Relaxed structures from a DFT study of these cases:
- an O vacancy with added S near the interface of amorphous HfO2 on amorphous In3GaZn2O8
- an O vacancy near the interface of amorphous HfO2 on amorphous In3GaZn2O8

They can include metastable forms and reference structures, such as a clean host or a free molecule. Learned potentials proposed many of the starting structures, and made any amorphous part.

A periodic cell (Ga10Hf40In30O159SZn20, charge +1, net moment 1 μB), relaxed in r2SCAN:
260
Lattice="11 0 0 0 11 0 0 0 26.6804" pbc="T T T"
O 7.901 0.955 0
O 4.335 5.714 0.34
In 1.731 9.241 0.269
O 5.074 10.983 0.528
Ga 0.84 4.07 0.748
O 3.47 8.235 0.753
O 10.524 5.386 0.914
In 9.629 1.814 0.955
Zn 5.086 1.861 1.06
O 0.411 7.773 1.135
O 6.988 5.283 1.448
Zn 6.92 7.384 1.432
O 7.441 9.621 1.487
O 8.868 7.326 1.597
In 9.643 9.379 1.809
O 0.584 2.599 1.91
O 0.736 10.184 1.933
In 1.884 0.935 2.018
O 1.941 5.012 2.023
In 4.873 9.48 1.972
In 3.673 6.473 2.128
Zn 7.24 0.393 2.249
In 8.888 5.255 2.322
O 3.576 2.15 2.381
Ga 0.748 6.444 2.406
O 9.256 0.392 2.499
O 6.395 2.239 2.546
Zn 5.934 4.095 2.498
O 9.138 3.188 2.74
O 5.4 7.584 2.779
O 3.165 10.4 2.97
Zn 3.031 3.758 3.302
O 2.136 7.296 3.326
O 4.593 4.993 3.51
O 5.843 10.672 3.546
O 10.539 5.875 3.671
Zn 4.342 0.88 3.762
In 1.601 9.218 3.751
Zn 7.791 2.367 3.941
In 10.992 3.406 3.933
O 10.323 9.076 3.902
O 0.734 1.281 4.223
O 7.925 5.634 4.212
In 10.021 0.11 4.541
In 5.822 6.584 4.659
In 9.297 7.366 4.68
O 1.873 3.793 4.853
O 7.339 8.086 4.911
O 8.085 0.671 4.975
In 6.701 9.942 5.335
O 3.619 1.41 5.414
O 7.121 3.074 5.633
O 9.827 3.667 5.623
Ga 8.131 4.652 5.812
O 3.925 6.892 5.757
O 1.933 9.168 5.815
In 1.645 1.46 6.143
In 2.669 5.24 6.154
O 6.364 5.476 6.327
O 4.798 9.719 6.368
O 10.825 0.118 6.535
O 9.97 8.046 6.529
Ga 3.453 8.445 6.598
Zn 5.534 3.552 6.684
Ga 4.317 0.456 6.834
In 7.684 1.44 6.979
Zn 0.41 9.245 6.994
O 7.501 10.371 7.221
O 3.855 4.077 7.346
O 1.028 5.622 7.321
O 5.625 1.577 7.425
O 8.878 5.426 7.372
In 10.607 4.059 7.62
O 2.762 0.438 7.793
O 0.931 2.397 7.903
Ga 9.216 7.162 7.9
O 9.153 2.353 8.069
Zn 6.606 6.061 8.117
O 3.001 8.137 8.43
In 10.454 0.66 8.54
O 6.502 4.062 8.67
O 7.629 7.632 8.725
Zn 1.467 6.661 8.885
O 0.617 9.724 8.94
In 7.046 9.712 9.104
In 4.529 4.418 9.341
O 10.495 7.136 9.269
Zn 5.468 1.337 9.447
Zn 2.195 2.172 9.355
In 2.745 10.068 9.409
O 4.96 10.419 9.582
O 7.335 1.223 9.734
In 8.125 3.37 9.727
O 10.143 4.325 9.742
O 5.452 6.411 9.726
O 9.089 10.111 9.677
O 2.859 5.485 9.843
O 4.081 2.506 9.939
Ga 10.404 8.874 10.203
O 10.522 1.224 10.498
In 3.768 7.342 10.465
O 2.341 0.625 10.701
Ga 9.847 5.968 10.732
O 1.562 7.222 10.964
O 1.705 3.141 11.135
O 8.061 5.325 11.062
In 6.994 7.099 11.1
O 6.606 9.141 11.15
In 8.61 0.609 11.263
O 9.167 7.714 11.298
O 3.438 9.149 11.46
In 10.706 3.045 11.627
Ga 5.078 10.134 11.587
O 8.62 2.753 11.722
Zn 0.832 0.342 11.844
In 1.952 5.114 11.761
O 0.053 9.543 11.906
In 3.521 2.024 11.976
O 5.365 0.896 12.223
O 3.938 4.148 12.219
O 10.81 5.235 12.182
O 5.295 6.896 12.485
Zn 8.175 4.363 12.782
In 1.557 8.254 12.757
O 10.818 1.447 13.104
In 9.282 8.755 13.118
O 8.324 10.668 13.06
S 6.157 3.623 13.332
Ga 4.461 5.495 13.345
O 2.671 6.42 13.413
O 2.532 1.001 13.552
O 5.15 9.91 13.663
O 10.832 7.487 13.845
O 1.118 3.886 13.943
O 7.737 7.675 13.965
Zn 5.882 8.122 13.956
Hf 6.217 0.552 14.265
O 9.11 4.682 14.393
Hf 0.002 5.56 14.397
Zn 3.308 10.408 14.367
Zn 9.659 0.657 14.555
Hf 1.071 2.037 14.704
O 2.244 8.757 14.691
O 4.996 1.903 15.226
O 4.312 5.362 15.186
O 7.942 0.545 15.352
O 0.349 10.906 15.365
Zn 8.219 6.693 15.512
Hf 3.096 7.065 15.532
O 10.273 2.422 15.6
O 4.905 8.014 15.653
Hf 5.632 3.896 15.884
O 1.458 5.891 15.904
O 9.951 5.949 16.243
O 5.778 10.769 16.197
O 2.334 2.321 16.273
O 6.893 5.421 16.345
O 3.004 10.681 16.307
O 7.35 2.831 16.407
Hf 9.146 3.875 16.411
Hf 1.223 9.758 16.697
Hf 4.213 1.114 16.959
O 7.596 7.933 17.029
Hf 5.775 8.946 17.216
Hf 7.712 0.932 17.315
O 4.496 3.431 17.415
O 2.455 7.881 17.352
O 10.733 8.28 17.386
O 0.058 4.095 17.583
O 9.411 10.691 17.648
Hf 0.542 6.383 17.677
Hf 1.952 3.315 17.935
O 8.568 4.666 18.207
O 9.15 2.086 18.254
Hf 7.031 6.03 18.327
Hf 8.976 8.815 18.345
O 5.887 1.29 18.351
O 5.236 7.409 18.424
O 4.431 9.96 18.517
O 7.167 10.03 18.531
O 1.198 10.694 18.484
O 3.281 1.873 18.728
O 2.098 5.193 18.732
Hf 10.4 0.573 19.248
O 0.81 2.152 19.151
O 5.922 4.82 19.308
Hf 9.983 3.679 19.438
Hf 3.537 8.178 19.387
Hf 5.178 3.01 19.484
O 10.609 5.87 19.518
O 8.279 7.194 19.493
O 1.425 7.731 19.776
O 9.947 9.495 20.004
Hf 2.424 0.682 20.144
Hf 5.852 10.723 20.06
O 6.764 2.453 20.542
O 9.743 1.955 20.72
O 8.642 4.512 20.726
Hf 1.47 5.789 20.659
O 3.574 6.595 20.657
O 4.46 1.046 20.761
O 2.655 9.722 20.752
O 5.022 9.056 20.907
O 0.558 0.194 21.027
O 4.216 3.703 21.147
O 0.413 4.001 21.058
Hf 9.239 6.347 21.15
Hf 0.64 9.076 21.215
O 7.284 10.661 21.409
O 2.238 1.931 21.757
O 0.047 6.98 21.899
Hf 7.465 3.482 22.025
Hf 0.241 2.155 22.103
O 7.989 7.617 22.111
Hf 4.358 5.508 22.217
O 6.372 5.2 22.392
O 2.223 5.637 22.544
Hf 3.862 9.132 22.607
Hf 4.111 2.154 22.668
Hf 8.163 9.532 22.693
O 1.92 8.565 22.836
O 10.177 9.397 22.817
O 4.158 0.026 23.135
O 8.819 5.348 23.093
O 6.159 2.361 23.282
O 8.884 2.599 23.298
O 4.762 7.369 23.282
O 4.007 4.062 23.627
O 0.568 0.671 23.743
O 0.418 3.251 23.832
Hf 7.238 6.578 23.819
Hf 1.331 6.863 23.845
O 7.24 8.639 24.291
O 8.587 10.916 24.287
O 3.2 1.839 24.576
Hf 9.71 4.199 24.561
Hf 7.493 1.706 24.708
Hf 10.485 10.24 24.71
O 6.115 0.179 24.937
O 10.91 5.902 24.91
O 3.715 9.19 24.884
O 5.739 5.787 25.011
O 2.784 6.298 25.071
Hf 4.11 0.113 25.274
Hf 1.16 1.884 25.28
O 0.569 8.494 25.256
O 8.036 3.504 25.517
O 8.39 6.263 25.511
Hf 3.859 4.293 25.599
Hf 4.467 7.37 25.61
Hf 7.266 9.879 26.095
O 10.836 0.549 26.226
O 10.591 3.112 26.209
O 9.278 9.138 26.23
O 5.308 3.118 26.323
O 2.164 3.504 26.285
Zn 6.748 4.685 26.32
Hf 10.026 7.111 26.361
O 2.38 0.303 26.524
O 6.023 8.279 26.588

A periodic cell (Ga10Hf40In30O159SZn20, charge +2), relaxed in r2SCAN:
260
Lattice="11 0 0 0 11 0 0 0 26.6804" pbc="T T T"
O 7.906 0.977 -0.003
O 4.339 5.734 0.34
In 1.745 9.264 0.269
O 5.095 0 0.53
Ga 0.839 4.095 0.755
O 3.48 8.254 0.757
O 10.531 5.413 0.912
In 9.63 1.835 0.958
Zn 5.099 1.882 1.064
O 0.426 7.793 1.139
O 6.988 5.302 1.444
Zn 6.929 7.4 1.431
O 7.453 9.641 1.487
O 8.876 7.348 1.591
In 9.647 9.411 1.807
O 0.591 2.622 1.91
O 0.744 10.21 1.925
In 1.891 0.959 2.026
O 1.948 5.03 2.032
In 4.886 9.497 1.976
In 3.682 6.49 2.134
Zn 7.244 0.407 2.248
In 8.892 5.275 2.305
O 3.59 2.161 2.382
Ga 0.756 6.463 2.409
O 9.262 0.422 2.509
O 6.407 2.256 2.542
Zn 5.946 4.113 2.51
O 9.147 3.212 2.729
O 5.413 7.599 2.78
O 3.18 10.419 2.966
Zn 3.034 3.767 3.289
O 2.144 7.308 3.339
O 4.594 5.004 3.518
O 5.862 10.683 3.555
O 10.545 5.885 3.669
In 1.604 9.239 3.723
Zn 4.358 0.889 3.766
Zn 7.823 2.35 3.916
In 10.994 3.426 3.921
O 10.332 9.102 3.887
O 0.769 1.3 4.213
O 7.924 5.655 4.189
In 10.055 0.136 4.549
In 5.846 6.602 4.652
In 9.313 7.385 4.662
O 1.877 3.785 4.854
O 7.357 8.096 4.944
O 8.114 0.675 4.988
In 6.734 9.963 5.348
O 3.677 1.474 5.421
O 7.136 3.067 5.591
O 9.826 3.666 5.618
O 3.948 6.925 5.729
Ga 8.13 4.66 5.777
O 1.949 9.225 5.783
In 1.686 1.565 6.131
In 2.691 5.276 6.097
O 6.35 5.449 6.304
O 4.816 9.777 6.357
O 10.861 0.204 6.544
Zn 5.508 3.522 6.524
O 9.989 8.132 6.487
Ga 3.479 8.5 6.519
Ga 4.35 0.51 6.847
In 7.705 1.473 6.979
Zn 0.424 9.331 6.955
O 3.857 4.033 7.241
O 1.033 5.672 7.231
O 7.503 10.412 7.249
O 8.889 5.507 7.289
O 5.65 1.62 7.477
In 10.605 4.112 7.595
O 2.792 0.519 7.807
Ga 9.19 7.252 7.831
O 0.966 2.472 7.92
O 9.176 2.361 8.083
Zn 6.71 6.024 8.089
O 3.019 8.184 8.348
In 10.509 0.721 8.567
O 6.611 4.046 8.651
Zn 1.416 6.839 8.682
O 7.611 7.674 8.674
O 0.645 9.757 8.911
In 7.075 9.743 9.135
In 4.616 4.388 9.177
O 10.453 7.175 9.197
Zn 2.239 2.183 9.356
In 2.768 10.097 9.373
Zn 5.495 1.367 9.504
O 4.968 10.449 9.611
O 10.17 4.385 9.693
O 2.935 5.476 9.652
O 5.494 6.375 9.688
O 9.124 10.141 9.703
O 7.357 1.221 9.844
In 8.197 3.322 9.772
O 4.107 2.571 10.009
Ga 10.419 8.863 10.152
In 3.793 7.343 10.277
O 10.588 1.285 10.538
O 2.352 0.624 10.698
Ga 9.758 5.949 10.675
O 1.536 7.27 10.717
O 7.996 5.273 11.076
In 6.955 7.065 11.125
O 6.583 9.096 11.149
O 9.131 7.672 11.246
In 8.699 0.6 11.329
O 1.791 3.149 11.258
In 1.713 5.192 11.292
O 3.435 9.075 11.392
Ga 5.067 10.087 11.604
Zn 0.84 0.252 11.823
O 8.698 2.746 11.784
O 0.097 9.453 11.848
In 10.782 2.981 11.93
In 3.485 1.937 12.009
O 10.754 5.219 12.136
O 5.313 0.858 12.261
O 5.247 6.796 12.5
In 1.599 8.128 12.622
O 4.697 3.756 12.672
Zn 8.085 4.333 12.786
O 2.485 6.053 13.059
In 9.314 8.649 13.087
O 8.409 10.55 13.075
O 10.781 1.228 13.152
Ga 4.232 5.494 13.283
S 6.15 3.414 13.488
O 2.49 0.897 13.581
O 5.138 9.849 13.642
O 10.895 7.435 13.77
O 7.733 7.567 13.911
O 0.873 3.652 13.974
Zn 5.881 8.063 13.95
Hf 6.08 0.571 14.321
Hf 0.033 5.497 14.332
Zn 3.278 10.286 14.349
O 9.114 4.584 14.364
O 2.467 8.507 14.469
Zn 9.561 0.462 14.578
Hf 0.973 1.812 14.804
O 4.256 5.334 15.114
O 7.816 0.536 15.358
O 4.878 1.89 15.359
O 0.294 10.753 15.395
Zn 8.172 6.655 15.517
O 10.154 2.22 15.674
Hf 3.145 7.087 15.676
O 4.979 7.948 15.689
O 1.484 5.881 15.824
Hf 5.53 3.912 16.006
O 9.956 5.924 16.147
O 5.634 10.695 16.171
O 2.257 2.177 16.326
O 2.902 10.527 16.279
O 7.305 2.87 16.414
Hf 9.161 3.821 16.355
O 6.779 5.467 16.367
Hf 1.118 9.73 16.869
Hf 4.096 0.949 17.01
O 7.621 7.938 17.041
Hf 5.802 8.938 17.237
Hf 7.704 0.98 17.33
O 2.414 7.918 17.368
O 10.691 8.227 17.436
O 4.274 3.579 17.489
O 0.065 4.078 17.518
Hf 0.471 6.29 17.605
O 9.431 10.716 17.671
Hf 2.004 3.313 17.931
O 8.609 4.716 18.125
O 5.854 1.325 18.31
O 9.104 2.116 18.296
Hf 7.057 6.028 18.338
Hf 8.959 8.841 18.391
O 5.219 7.443 18.454
O 4.414 10.023 18.504
O 7.16 10.077 18.522
O 1.169 10.729 18.563
O 2.042 5.225 18.7
O 3.264 1.835 18.75
O 0.797 2.202 19.177
Hf 10.362 0.624 19.308
O 5.945 4.782 19.256
Hf 9.99 3.724 19.424
Hf 5.139 3.011 19.496
O 10.607 5.907 19.492
O 8.272 7.226 19.517
Hf 3.561 8.238 19.462
O 1.468 7.808 19.849
O 9.935 9.54 20.039
Hf 5.846 10.787 20.072
Hf 2.394 0.744 20.228
O 6.738 2.428 20.537
Hf 1.472 5.844 20.642
O 3.597 6.595 20.636
O 9.707 2.027 20.741
O 8.592 4.554 20.656
O 4.445 1.085 20.79
O 2.649 9.8 20.815
O 5 9.105 20.904
O 0.518 0.256 21.076
O 4.211 3.735 21.148
O 0.369 4.067 21.073
Hf 9.245 6.361 21.163
Hf 0.635 9.121 21.259
O 7.279 10.666 21.407
O 2.217 2.002 21.808
O 0.049 7.016 21.893
Hf 7.487 3.481 21.995
Hf 0.205 2.224 22.142
O 8.002 7.634 22.118
Hf 4.367 5.544 22.228
O 6.382 5.205 22.383
O 2.228 5.675 22.527
Hf 3.857 9.18 22.648
Hf 4.116 2.2 22.696
Hf 8.165 9.549 22.705
O 10.178 9.412 22.843
O 1.923 8.601 22.867
O 8.834 5.351 23.062
O 4.151 0.075 23.156
O 6.173 2.392 23.273
O 8.908 2.624 23.295
O 4.764 7.401 23.271
O 4.013 4.1 23.631
O 0.556 0.715 23.759
Hf 7.25 6.586 23.816
Hf 1.34 6.881 23.848
O 0.425 3.305 23.857
O 7.242 8.651 24.295
O 8.59 10.938 24.288
O 3.212 1.888 24.603
Hf 9.704 4.245 24.582
Hf 7.501 1.729 24.706
Hf 10.488 10.269 24.728
O 6.121 0.208 24.933
O 10.924 5.931 24.917
O 3.735 9.222 24.891
O 5.748 5.818 25.009
O 2.796 6.322 25.066
Hf 4.119 0.152 25.293
Hf 1.159 1.916 25.295
O 0.574 8.52 25.267
O 8.029 3.528 25.513
O 8.422 6.257 25.487
Hf 3.854 4.313 25.606
Hf 4.478 7.393 25.617
Hf 7.265 9.905 26.097
O 10.843 0.573 26.244
O 10.584 3.136 26.215
O 9.279 9.162 26.231
O 5.306 3.138 26.325
O 2.16 3.536 26.295
Zn 6.734 4.695 26.323
Hf 10.04 7.143 26.365
O 2.389 0.33 26.529
O 6.031 8.3 26.595

A periodic cell (Ga10Hf40In30O159SZn20, charge +1, net moment 1 μB), relaxed in r2SCAN:
260
Lattice="11 0 0 0 11 0 0 0 26.6804" pbc="T T T"
O 4.33 5.726 0.318
In 1.722 9.247 0.269
O 5.069 10.98 0.506
Ga 0.827 4.074 0.738
O 3.469 8.247 0.726
In 9.61 1.822 0.946
O 10.5 5.382 0.893
Zn 5.067 1.852 1.063
O 0.398 7.77 1.115
O 6.984 5.282 1.421
Zn 6.9 7.381 1.424
O 7.424 9.636 1.474
O 8.848 7.322 1.572
In 9.625 9.37 1.793
O 0.565 2.607 1.9
O 0.714 10.186 1.919
In 1.858 0.943 2.033
O 1.929 5.024 1.997
In 4.856 9.488 1.966
In 3.658 6.479 2.108
Zn 7.227 0.389 2.289
In 8.87 5.248 2.317
O 3.562 2.148 2.391
Ga 0.731 6.446 2.396
O 9.242 0.386 2.471
O 6.397 2.239 2.523
Zn 5.921 4.091 2.461
O 9.122 3.183 2.742
O 5.382 7.587 2.757
O 3.139 10.399 2.956
Zn 3.022 3.771 3.3
O 2.119 7.311 3.294
O 4.589 4.997 3.471
O 5.805 10.674 3.545
O 10.512 5.88 3.652
In 1.57 9.22 3.74
Zn 4.297 0.87 3.787
In 10.982 3.407 3.946
O 10.289 9.065 3.887
Zn 7.751 2.409 3.959
O 0.716 1.274 4.204
O 7.889 5.608 4.215
In 9.978 0.114 4.5
In 5.784 6.561 4.652
In 9.252 7.354 4.664
O 1.863 3.848 4.83
O 8.035 0.668 4.935
O 7.294 8.074 4.87
In 6.667 9.923 5.333
O 3.554 1.385 5.437
O 9.792 3.648 5.617
O 7.06 3.073 5.665
O 3.881 6.885 5.712
Ga 8.083 4.639 5.832
O 1.898 9.182 5.8
In 1.581 1.336 6.16
In 2.65 5.23 6.201
O 6.32 5.477 6.347
O 4.765 9.714 6.343
O 10.749 0.08 6.483
O 9.892 7.989 6.528
Ga 3.423 8.434 6.578
Ga 4.28 0.436 6.849
In 7.653 1.417 6.946
Zn 5.508 3.566 6.867
Zn 0.336 9.193 6.943
O 7.499 10.345 7.208
O 5.597 1.552 7.425
O 8.829 5.362 7.397
O 1.018 5.592 7.377
O 3.827 4.187 7.508
In 10.587 4.026 7.618
O 2.741 0.387 7.83
O 0.884 2.336 7.88
Ga 9.137 7.108 7.911
O 9.101 2.322 8.068
Zn 6.452 6.044 8.147
O 3.007 8.092 8.391
In 10.367 0.582 8.516
O 7.549 7.587 8.748
O 6.38 4.058 8.777
O 0.565 9.749 8.831
Zn 1.427 6.706 8.918
In 7.074 9.716 9.124
O 10.427 7.06 9.235
Zn 2.175 2.022 9.305
Zn 5.457 1.277 9.439
In 2.672 9.943 9.426
In 4.368 4.443 9.562
O 4.953 10.343 9.616
O 7.322 1.109 9.722
In 8.066 3.349 9.713
O 10.107 4.283 9.729
O 9.123 10.029 9.714
O 5.354 6.399 9.773
O 4.043 2.431 9.867
O 2.676 5.656 10.129
Ga 10.558 8.806 10.243
O 10.533 1.179 10.461
In 3.742 7.381 10.611
O 2.351 0.506 10.716
Ga 9.848 5.942 10.723
O 1.357 7.934 10.699
In 7.016 7.08 11.045
O 1.723 3.03 11.105
O 8.062 5.291 11.094
O 6.676 9.123 11.198
In 8.637 0.558 11.259
O 9.199 7.676 11.316
In 10.706 3.032 11.485
Ga 5.144 10.118 11.608
O 8.634 2.708 11.655
O 3.54 9.119 11.653
Zn 0.819 0.362 11.835
In 3.564 1.968 11.91
O 4.016 4.142 12.016
In 2.04 4.88 12.033
O 10.863 9.68 12.042
O 10.884 5.257 12.145
O 5.405 0.899 12.204
O 5.34 6.781 12.509
Zn 8.346 4.327 12.797
In 1.397 8.339 12.761
O 10.853 1.52 13.089
In 9.157 8.784 13.1
O 8.223 10.755 13.123
Ga 5.002 5.108 13.203
O 2.26 6.475 13.433
O 2.629 0.997 13.549
S 6.487 3.469 13.576
O 5.267 9.928 13.693
O 1.259 3.902 13.931
O 10.714 7.564 13.918
O 7.712 7.653 14.017
Zn 5.856 8.072 13.953
Hf 6.302 0.626 14.22
Zn 3.401 10.356 14.296
O 9.336 4.648 14.397
Hf 0.128 5.662 14.372
Zn 9.716 0.685 14.537
Hf 1.173 2.029 14.644
O 2.254 8.77 14.671
O 4.353 5.316 14.954
O 5.075 1.963 15.318
O 0.401 10.9 15.316
O 7.997 0.813 15.361
Hf 3.114 6.999 15.366
O 10.414 2.388 15.623
Zn 8.287 6.732 15.564
O 4.876 8.002 15.659
O 1.527 5.857 15.95
Hf 5.665 3.967 15.967
O 5.894 10.805 16.179
O 2.39 2.282 16.267
Hf 9.336 3.857 16.344
O 10 5.98 16.292
O 3.099 10.645 16.251
O 6.81 5.579 16.387
O 7.434 3.019 16.611
Hf 1.297 9.748 16.624
Hf 4.222 1.111 16.94
O 7.596 8.034 17.007
Hf 5.763 9.025 17.158
Hf 7.731 1.012 17.326
O 2.48 7.856 17.309
O 10.768 8.335 17.366
O 4.41 3.582 17.456
O 0.122 4.104 17.583
O 9.414 10.751 17.627
Hf 0.634 6.463 17.699
Hf 2.051 3.349 17.9
O 8.638 4.741 18.158
O 5.89 1.339 18.321
O 9.224 2.139 18.266
Hf 6.923 6.198 18.325
Hf 9 8.87 18.308
O 5.268 7.459 18.438
O 1.252 10.715 18.43
O 4.438 9.992 18.493
O 7.18 10.076 18.542
O 3.328 1.886 18.713
O 2.132 5.215 18.76
O 0.887 2.179 19.141
Hf 10.467 0.59 19.206
O 6.046 4.799 19.275
O 8.318 7.212 19.445
Hf 3.52 8.205 19.353
Hf 5.192 3.02 19.477
Hf 10.11 3.668 19.458
O 10.618 5.857 19.486
O 1.413 7.728 19.721
O 9.972 9.531 19.971
Hf 2.462 0.692 20.117
Hf 5.886 10.742 20.059
O 6.783 2.443 20.526
O 4.483 1.069 20.748
O 9.815 1.948 20.71
O 8.684 4.479 20.677
Hf 1.492 5.799 20.661
O 3.586 6.641 20.655
O 2.669 9.71 20.71
O 5.046 9.085 20.89
O 0.604 0.19 21.002
O 4.236 3.734 21.124
O 0.461 4.008 21.068
Hf 9.245 6.332 21.12
Hf 0.646 9.086 21.192
O 7.298 10.683 21.422
O 2.266 1.936 21.741
O 0.049 6.981 21.862
Hf 7.489 3.49 22
Hf 0.282 2.135 22.114
O 8.002 7.613 22.074
Hf 4.368 5.526 22.219
O 6.384 5.208 22.355
O 2.238 5.654 22.538
Hf 3.877 9.136 22.583
Hf 4.129 2.164 22.66
Hf 8.181 9.526 22.673
O 1.931 8.567 22.802
O 10.198 9.401 22.791
O 4.154 0.034 23.112
O 8.825 5.335 23.05
O 6.173 2.372 23.255
O 8.899 2.598 23.273
O 4.789 7.379 23.262
O 4.018 4.07 23.613
O 0.586 0.669 23.732
O 0.43 3.25 23.827
Hf 7.241 6.579 23.794
Hf 1.335 6.879 23.84
O 7.259 8.635 24.266
O 8.6 10.911 24.26
Hf 9.713 4.2 24.543
O 3.212 1.848 24.566
Hf 7.507 1.697 24.677
Hf 10.491 10.24 24.7
O 6.116 0.18 24.911
O 10.912 5.906 24.888
O 3.725 9.19 24.851
O 5.742 5.788 24.985
O 2.787 6.308 25.05
O 0.575 8.498 25.239
Hf 4.11 0.112 25.259
Hf 1.166 1.883 25.284
O 8.031 3.502 25.483
O 8.398 6.245 25.472
Hf 3.853 4.297 25.59
Hf 4.474 7.377 25.596
Hf 7.265 9.887 26.084
O 10.833 0.548 26.21
O 10.583 3.108 26.193
O 9.275 9.136 26.213
O 5.29 3.13 26.338
O 2.156 3.51 26.275
Zn 6.745 4.678 26.296
Hf 10.016 7.105 26.347
O 2.377 0.306 26.506
O 7.909 0.956 26.64
O 6.034 8.276 26.559
